Relaxed point defects in CuNi3Al4 (Im-3m)

Each is one defect in a periodic cell, named by the atoms that it adds and removes. Nearby atoms may have rearranged, and its site needn't be the most stable one. Unless it was free, the lattice is the bulk crystal's, which may come from another functional.

One interstitial H atom (Al4CuHNi3), relaxed in PBE with the lattice free:
9
Lattice="2.9271 2.9271 -2.9853 2.9271 2.9271 2.9853 2.9271 -2.9271 2.9853" pbc="T T T"
Ni 2.928 2.91 0.001
Cu 5.855 5.837 0.001
Ni 5.855 2.91 0.109
H 2.928 -0.017 1.494
Al 4.403 1.458 1.494
Al 7.306 1.458 1.494
Al 4.403 4.362 1.494
Al 7.306 4.362 1.494
Ni 5.855 2.91 2.878
